Relaxed structures: Au(111) on TiC(110) (rock salt structure)

The metal film is strained to fit the substrate, and the learned potential PET-MAD placed it. DFT then relaxed the substrate's upper half and the film's two nearest planes, with the rest of the film rigid.

The substrate's slab alone (42 C and 42 Ti atoms), relaxed in r2SCAN+rVV10:
84
Lattice="-6.1106 4.3209 0 -9.1659 -8.6417 0 0 0 28.168" pbc="T T F"
C -9.167 -6.48 5.5
C -12.222 -2.159 5.5
C -9.167 -2.159 5.5
C -6.112 -2.159 5.5
C -3.056 -2.159 5.5
C -6.112 2.162 5.5
C -3.056 2.162 5.5
Ti -12.22 -4.321 5.62
Ti -9.165 -4.321 5.62
Ti -6.11 -4.321 5.62
Ti -9.165 0 5.62
Ti -6.11 0 5.62
Ti -3.055 0 5.62
Ti -6.11 4.321 5.62
Ti -10.694 -6.481 6.975
Ti -7.638 -6.481 6.975
C -13.749 -4.32 6.951
C -10.693 -4.32 6.951
C -7.638 -4.32 6.951
C -4.583 -4.32 6.951
Ti -10.694 -2.16 6.975
Ti -7.638 -2.16 6.975
Ti -4.583 -2.16 6.975
C -7.638 0.001 6.951
C -4.583 0.001 6.951
C -1.527 0.001 6.951
Ti -7.638 2.161 6.975
Ti -4.583 2.161 6.975
C -9.166 -6.481 8.559
Ti -12.221 -4.321 8.559
Ti -9.166 -4.321 8.559
Ti -6.111 -4.321 8.559
C -12.221 -2.16 8.559
C -9.166 -2.16 8.559
C -6.111 -2.16 8.559
C -3.055 -2.16 8.559
Ti -9.166 0 8.559
Ti -6.111 0 8.559
Ti -3.055 0 8.559
Ti 0 0 8.559
C -6.111 2.16 8.559
C -3.055 2.16 8.559
Ti -10.693 -6.481 10.004
Ti -7.638 -6.481 10.004
C -13.748 -4.321 10.026
C -10.693 -4.321 10.026
C -7.638 -4.321 10.026
C -4.583 -4.321 10.026
Ti -10.693 -2.16 10.004
Ti -7.638 -2.16 10.004
Ti -4.583 -2.16 10.004
C -7.638 0 10.026
C -4.583 0 10.026
C -1.527 0 10.026
Ti -7.638 2.161 10.004
Ti -4.583 2.161 10.004
C -9.166 -6.481 11.64
Ti -12.221 -4.321 11.626
Ti -9.166 -4.321 11.626
Ti -6.11 -4.321 11.626
C -12.221 -2.16 11.64
C -9.166 -2.16 11.64
C -6.11 -2.16 11.64
C -3.055 -2.16 11.64
Ti -9.166 0 11.626
Ti -6.11 0 11.626
Ti -3.055 0 11.626
Ti 0 0 11.626
C -6.11 2.161 11.64
C -3.055 2.161 11.64
Ti -10.693 -6.481 12.96
Ti -7.638 -6.481 12.96
Ti -10.693 -2.16 12.96
Ti -7.638 -2.16 12.96
Ti -4.583 -2.16 12.96
Ti -7.638 2.161 12.96
Ti -4.583 2.161 12.96
C -13.748 -4.321 13.075
C -10.693 -4.321 13.075
C -7.638 -4.321 13.075
C -4.582 -4.321 13.075
C -7.638 0 13.075
C -4.582 0 13.075
C -1.527 0 13.075

The strained film alone (52 Au atoms), relaxed in r2SCAN+rVV10:
52
Lattice="-6.1106 4.3209 0 -9.1659 -8.6417 0 0 0 28.168" pbc="T T F"
Au -10.056 -5.862 15.323
Au -7.236 -5.53 15.323
Au -14.522 -3.868 15.323
Au -11.701 -3.536 15.323
Au -8.881 -3.203 15.323
Au -6.061 -2.871 15.323
Au -3.241 -2.539 15.323
Au -10.526 -0.877 15.323
Au -7.706 -0.544 15.323
Au -4.886 -0.212 15.323
Au -2.065 0.12 15.323
Au -6.531 2.115 15.323
Au -3.71 2.447 15.323
Au -11.387 -6.877 17.772
Au -8.567 -6.544 17.772
Au -13.032 -4.55 17.772
Au -10.212 -4.218 17.772
Au -7.391 -3.885 17.772
Au -4.571 -3.553 17.772
Au -11.857 -1.891 17.772
Au -9.037 -1.559 17.772
Au -6.216 -1.226 17.772
Au -3.396 -0.894 17.772
Au -7.862 1.1 17.772
Au -5.041 1.433 17.772
Au -6.686 3.759 17.772
Au -9.89 -7.556 20.148
Au -11.536 -5.23 20.148
Au -8.715 -4.897 20.148
Au -5.895 -4.565 20.148
Au -13.181 -2.903 20.148
Au -10.361 -2.571 20.148
Au -7.54 -2.238 20.148
Au -4.72 -1.906 20.148
Au -1.9 -1.573 20.148
Au -9.185 0.088 20.148
Au -6.365 0.421 20.148
Au -3.545 0.753 20.148
Au -5.19 3.08 20.148
Au -10.047 -5.894 22.515
Au -7.227 -5.562 22.515
Au -14.512 -3.9 22.515
Au -11.692 -3.568 22.515
Au -8.872 -3.235 22.515
Au -6.052 -2.903 22.515
Au -3.231 -2.571 22.515
Au -10.517 -0.909 22.515
Au -7.697 -0.576 22.515
Au -4.877 -0.244 22.515
Au -2.056 0.088 22.515
Au -6.522 2.083 22.515
Au -3.701 2.415 22.515
